Relaxed structures from a DFT study of the aqueous equilibrium [WO2(OH)2(H2O)2] + C6H6O2 ⇌ [WO(C6H4O2)(OH)2(H2O)] + 2 H2O; ligand, in any protonation state: catecholate

They can include metastable forms and fragments. Learned potentials proposed many of the starting structures.

A dissolved species (6 H, 6 O and 1 W atoms, singlet), relaxed in B3LYP-D4 in a continuum of water:
13
pbc="F F F"
W 0.513 0.539 -0.814
O 1.966 1.42 -0.441
O 1.224 -1.258 -0.982
O 0.568 -0.189 1.445
O 0.223 0.849 -2.495
O -0.82 1.744 -0.082
O -1.402 -0.822 -0.666
H 1.541 -1.69 -0.173
H -0.235 -0.633 1.767
H 0.759 0.51 2.093
H -0.958 1.783 0.877
H -1.254 -1.752 -0.427
H -2.125 -0.502 -0.102

A dissolved species (4 H, 5 O and 1 W atoms, singlet), relaxed in B3LYP-D4 in a continuum of water:
10
pbc="F F F"
W -0.555 0.759 -0.375
O -1.127 2.352 -0.738
O 1 0.756 -1.482
O 0.549 -1.297 0.199
O -1.793 -0.318 -0.933
O -0.519 0.909 1.528
H 1.442 -0.095 -1.642
H -0.005 -1.954 0.653
H 1.36 -1.226 0.731
H -0.352 0.113 2.059

A dissolved species (2 H, 4 O and 1 W atoms, singlet), relaxed in B3LYP-D4 in a continuum of water:
7
pbc="F F F"
W 0.289 -0.15 -0.211
O -1.502 -0.078 -0.789
O 0.771 -1.81 -0.245
O 1.311 0.751 -1.276
O 0.509 0.581 1.511
H -1.831 0.686 -1.295
H 0.453 0.019 2.304

A dissolved species with 12 outer waters (30 H, 18 O and 1 W atoms, singlet), relaxed in B3LYP-D4 in a continuum of water:
49
pbc="F F F"
W 0.052 1.419 -0.308
O 0.627 2.947 -0.907
O 1.661 0.319 -0.685
O 1.355 1.902 1.585
O -0.899 0.779 -1.608
O -1.381 1.998 0.841
O -0.197 -0.419 1.043
H 2.263 0.137 0.052
H 1.469 1.139 2.175
H 2.282 2.213 1.335
H -1.195 2.603 1.604
H 0.191 -1.24 0.702
H -1.033 -0.678 1.524
O 3.716 1.866 -1.779
H 4.33 1.156 -2.082
H 2.895 1.372 -1.564
O -3.67 0.498 0.724
H -2.911 1.13 0.727
H -3.357 -0.212 1.331
O 3.731 2.756 0.81
H 4.469 2.376 1.311
H 3.851 2.433 -0.122
O -1.556 -2.863 -1.401
H -0.659 -2.49 -1.552
H -2.199 -2.123 -1.507
O -2.375 -1.376 2.253
H -2.316 -2.312 1.913
H -2.378 -1.429 3.22
O -3.568 -0.963 -1.616
H -4.408 -1.443 -1.655
H -3.627 -0.413 -0.795
O -2.133 -3.774 1.078
H -1.857 -3.478 0.169
H -1.392 -4.3 1.414
O 1.145 -2.096 -1.799
H 1.317 -1.215 -1.376
H 1.56 -2.737 -1.2
O -0.487 3.617 2.828
H 0.354 3.155 2.624
H -0.709 3.35 3.733
O 5.194 -0.283 -2.727
H 5.598 -0.81 -2.021
H 4.46 -0.846 -3.078
O -5.961 1.659 1.729
H -5.902 1.592 2.693
H -5.128 1.244 1.398
O 3.08 -1.701 -3.774
H 2.378 -1.9 -3.109
H 3.318 -2.561 -4.152

A dissolved species with 12 outer waters (30 H, 18 O and 1 W atoms, singlet), relaxed in B3LYP-D4 in a continuum of water:
49
pbc="F F F"
W 1.515 0.415 -0.56
O 2.849 1.533 -0.753
O 2.429 -1.235 -0.76
O 2.28 0.075 1.599
O 0.708 0.505 -2.125
O 0.289 1.548 0.407
O -0.156 -1.05 0.166
H 2.324 -2.036 -0.177
H 1.662 -0.465 2.153
H 2.376 0.936 2.081
H 0.06 1.461 1.363
H -0.157 -1.952 -0.253
H -1.036 -0.644 -0.048
O -2.793 -4.193 -1.134
H -3.251 -4.136 -0.281
H -3.017 -3.353 -1.604
O -3.041 -1.81 -2.48
H -3.801 -1.579 -3.034
H -2.964 -1.088 -1.806
O -0.343 -1.839 -3.297
H 0.019 -1.005 -2.925
H -1.312 -1.775 -3.147
O 0.235 -1.194 2.913
H -0.073 -1.285 1.985
H -0.073 -0.299 3.167
O -0.197 1.571 3.103
H 0.668 2.031 3.216
H -0.876 2.185 3.42
O 2.527 4.006 0.527
H 2.732 3.201 0
H 1.624 4.242 0.235
O -2.498 0.097 -0.621
H -3.146 0.382 0.041
H -2.249 0.909 -1.136
O -0.239 4.029 -0.464
H -0.858 4.456 0.147
H -0.085 3.124 -0.088
O -0.134 -3.46 -1.073
H -1.053 -3.817 -1.016
H -0.097 -2.996 -1.946
O 2.347 2.526 2.819
H 2.423 3.156 2.053
H 3.032 2.783 3.454
O -1.573 2.092 -2.24
H -0.742 1.572 -2.33
H -1.291 2.883 -1.74
O 2.03 -3.508 0.609
H 1.708 -3.332 1.506
H 1.218 -3.667 0.073

A dissolved species (6 C, 10 H, 7 O and 1 W atoms, singlet), relaxed in B3LYP-D4 in a continuum of water:
24
pbc="F F F"
W -0.781 -2.045 -1.316
O -1.212 -0.233 -0.728
C -0.538 0.866 -0.317
C 0.012 1.764 -1.239
C 0.691 2.905 -0.799
C 0.828 3.15 0.57
C 0.284 2.257 1.5
C -0.395 1.119 1.063
O -0.947 0.212 1.931
H -0.104 1.551 -2.304
H 1.113 3.599 -1.529
H 1.359 4.037 0.924
H 0.385 2.433 2.575
O -0.031 -1.651 -2.836
O -1.139 -2.303 0.946
O 1.305 -1.47 -0.373
O -2.388 -2.557 -1.727
O -0.027 -3.801 -1.013
H 1.319 -1.309 0.585
H 1.74 -0.7 -0.776
H -0.591 -2.966 1.396
H -0.749 0.447 2.852
H -1.058 -1.457 1.451
H 0.926 -3.848 -0.836

A dissolved species (6 C, 8 H, 6 O and 1 W atoms, singlet), relaxed in B3LYP-D4 in a continuum of water:
21
pbc="F F F"
W 0.457 -0.33 2.111
O -1.098 -0.147 0.888
C -0.922 0.458 -0.311
C -1.893 0.629 -1.293
C -1.526 1.29 -2.476
C -0.22 1.76 -2.661
C 0.758 1.583 -1.669
C 0.391 0.93 -0.497
O 1.194 0.678 0.562
H -2.908 0.256 -1.136
H -2.272 1.436 -3.261
H 0.046 2.271 -3.59
H 1.78 1.944 -1.803
O 2.247 -0.748 2.579
O 0.189 0.932 3.246
O 0.899 -2.155 0.627
O -0.532 -1.678 3.017
H 2.851 -1.22 1.981
H 0.148 -2.418 0.069
H 1.213 -2.974 1.046
H -0.802 -2.498 2.572

A dissolved species (6 C, 10 H, 7 O and 1 W atoms, singlet), relaxed in B3LYP-D4 in a continuum of water:
24
pbc="F F F"
W -1.232 -1.91 -0.708
O 0.942 1.026 -1.697
C 1.317 1 -0.395
C 2.014 2.098 0.127
C 2.427 2.116 1.461
C 2.15 1.03 2.299
C 1.459 -0.072 1.792
C 1.042 -0.095 0.456
O 0.391 -1.185 -0.015
H 2.224 2.94 -0.537
H 2.969 2.984 1.845
H 2.47 1.039 3.344
H 1.23 -0.937 2.419
O -2.94 -2.031 -1.562
O -0.602 -1.031 -2.37
O -0.767 -3.552 -0.921
O -1.985 -2.056 1.054
O -1.93 0.343 -0.282
H -3.484 -1.243 -1.718
H 0.394 0.237 -1.959
H -1.26 -0.893 -3.069
H -2.283 -1.275 1.547
H -2.879 0.491 -0.136
H -1.667 0.973 -0.974

A dissolved species (6 C, 8 H, 6 O and 1 W atoms, singlet), relaxed in B3LYP-D4 in a continuum of water:
21
pbc="F F F"
W 0.708 -2.124 -0.367
O -0.821 -0.773 -0.697
C -0.592 0.506 -0.364
C -1.5 1.563 -0.455
C -1.078 2.841 -0.061
C 0.22 3.058 0.421
C 1.133 1.999 0.524
C 0.712 0.732 0.128
O 1.465 -0.392 0.177
H -2.51 1.386 -0.829
H -1.777 3.679 -0.129
H 0.526 4.062 0.725
H 2.146 2.149 0.902
O -0.653 -3.427 -0.6
O 1.376 -2.117 -2.138
O -0.162 -2.087 1.736
O 1.985 -3.023 0.379
H -1.57 -3.172 -0.795
H 0.926 -1.554 -2.792
H 0.449 -1.733 2.405
H -0.983 -1.573 1.83

A dissolved species (6 C, 8 H, 6 O and 1 W atoms, singlet), relaxed in B3LYP-D4 in a continuum of water:
21
pbc="F F F"
W 2.008 1.791 0.652
O 0.618 1.155 -0.479
C -0.526 0.417 -0.481
C -1.753 1.007 -0.168
C -2.927 0.248 -0.21
C -2.871 -1.103 -0.566
C -1.644 -1.698 -0.874
C -0.468 -0.946 -0.831
O 0.766 -1.477 -1.099
H -1.769 2.064 0.104
H -3.883 0.716 0.036
H -3.783 -1.703 -0.602
H -1.584 -2.756 -1.146
O 1.528 1.908 2.31
O 3.858 1.353 0.448
O 2.127 -0.558 1.115
O 2.12 3.432 0.103
H 0.689 -2.416 -1.335
H 1.788 -1.095 0.362
H 1.594 -0.815 1.884
H 4.111 0.475 0.78

A dissolved species (6 C, 6 H, 5 O and 1 W atoms, singlet), relaxed in B3LYP-D4 in a continuum of water:
18
pbc="F F F"
W 1.199 2.427 0.491
O -0.576 0.895 1.01
C -0.491 -0.281 0.306
C -1.344 -1.37 0.42
C -1.096 -2.49 -0.387
C -0.019 -2.501 -1.281
C 0.832 -1.392 -1.39
C 0.586 -0.28 -0.589
O 1.339 0.854 -0.632
H -2.18 -1.342 1.123
H -1.754 -3.359 -0.312
H 0.163 -3.379 -1.904
H 1.673 -1.382 -2.085
O 1.861 2.104 2.056
O 2.365 3.415 -0.314
O -0.241 3.655 0.634
H -0.997 3.474 1.218
H -1.318 0.952 1.636

A dissolved species with 12 outer waters (6 C, 32 H, 18 O and 1 W atoms, singlet), relaxed in B3LYP-D4 in a continuum of water:
57
pbc="F F F"
W 1.597 1.143 0.486
O -0.32 1.668 0.018
C -0.605 1.942 -1.279
C -1.866 2.258 -1.779
C -2.001 2.469 -3.161
C -0.895 2.361 -4.013
C 0.374 2.042 -3.505
C 0.507 1.834 -2.134
O 1.653 1.496 -1.5
H -2.72 2.334 -1.103
H -2.983 2.718 -3.571
H -1.017 2.526 -5.086
H 1.243 1.949 -4.159
O 3.225 0.254 0.348
O 2.155 2.672 1.057
O 0.79 -0.853 -0.374
O 0.924 0.479 2.102
H 3.428 -0.649 -0.084
H -0.077 -0.938 -0.817
H 0.998 -1.711 0.065
H 0.364 -0.344 2.213
O -0.602 -1.681 2.41
H -1.32 -1.3 1.844
H -0.127 -2.325 1.854
O -4.198 1.664 1.33
H -3.626 0.903 1.073
H -4.628 1.944 0.508
O 0.339 -1.569 -3.943
H -0.319 -1.386 -3.236
H 0.07 -0.999 -4.679
O 3.694 -2.009 -0.804
H 2.997 -2.559 -0.391
H 3.328 -1.701 -1.673
O -2.26 -0.236 0.798
H -1.571 0.452 0.665
H -2.276 -0.683 -0.07
O -1.347 1.621 4.254
H -1.516 2.16 3.443
H -1.934 2 4.924
O -1.599 -1.077 -1.924
H -2.247 -1.772 -2.122
H -1.994 -0.252 -2.254
O 2.875 -2.455 3.137
H 2.187 -2.228 3.811
H 3.422 -3.141 3.548
O -1.846 3.07 1.938
H -2.729 2.698 1.715
H -1.249 2.66 1.278
O 0.808 -1.713 4.799
H 0.14 -1.697 4.08
H 0.502 -2.395 5.416
O 2.779 -0.681 -3.002
H 2.518 0.112 -2.491
H 1.923 -1.017 -3.36
O 1.6 -3.086 0.861
H 1.352 -4.021 0.817
H 2.083 -2.949 1.722

A dissolved species with 12 outer waters (6 C, 32 H, 18 O and 1 W atoms, singlet), relaxed in B3LYP-D4 in a continuum of water:
57
pbc="F F F"
W 1.148 0.236 0.808
O -0.686 0.943 0.366
C -0.783 2.015 -0.454
C -1.975 2.597 -0.883
C -1.903 3.726 -1.717
C -0.665 4.249 -2.107
C 0.533 3.656 -1.677
C 0.463 2.54 -0.848
O 1.519 1.861 -0.347
H -2.934 2.176 -0.574
H -2.827 4.197 -2.061
H -0.625 5.127 -2.755
H 1.505 4.055 -1.976
O 2.899 -0.325 0.469
O 1.371 0.973 2.359
O 0.797 -0.632 -1.308
O 0.37 -1.37 1.374
H 3.126 -0.919 -0.312
H -0.045 -1.123 -1.483
H 1.552 -1.206 -1.593
H 0.215 -2.201 0.805
O 3.114 -1.917 -1.584
H 3.634 -1.671 -2.386
H 2.988 -2.894 -1.507
O -2.03 -1.88 2.712
H -2.308 -1.154 3.324
H -1.134 -1.627 2.406
O 4.408 -0.58 -3.547
H 3.991 -0.577 -4.422
H 4.099 0.252 -3.112
O 2.347 -4.454 -0.978
H 1.457 -4.218 -0.622
H 2.175 -5.092 -1.687
O -1.772 -4.531 1.954
H -2.002 -3.649 2.327
H -2.606 -4.887 1.612
O -0.885 2.189 3.634
H -1.152 2.912 3.022
H -0.098 1.785 3.218
O -2.89 -0.753 0.298
H -2.748 -1.266 1.126
H -2.185 -0.071 0.349
O -0.066 -3.55 0.045
H -0.676 -4.018 0.67
H -0.642 -3.196 -0.673
O -2.753 0.29 4.202
H -2.082 0.992 3.994
H -2.725 0.193 5.166
O -1.523 -2.008 -1.646
H -1.998 -2.089 -2.487
H -2.147 -1.587 -0.994
O -1.555 4.28 1.919
H -2.388 4.718 2.155
H -1.709 3.928 1.025
O 3.587 1.706 -2.236
H 4.338 2.149 -1.813
H 2.881 1.704 -1.553
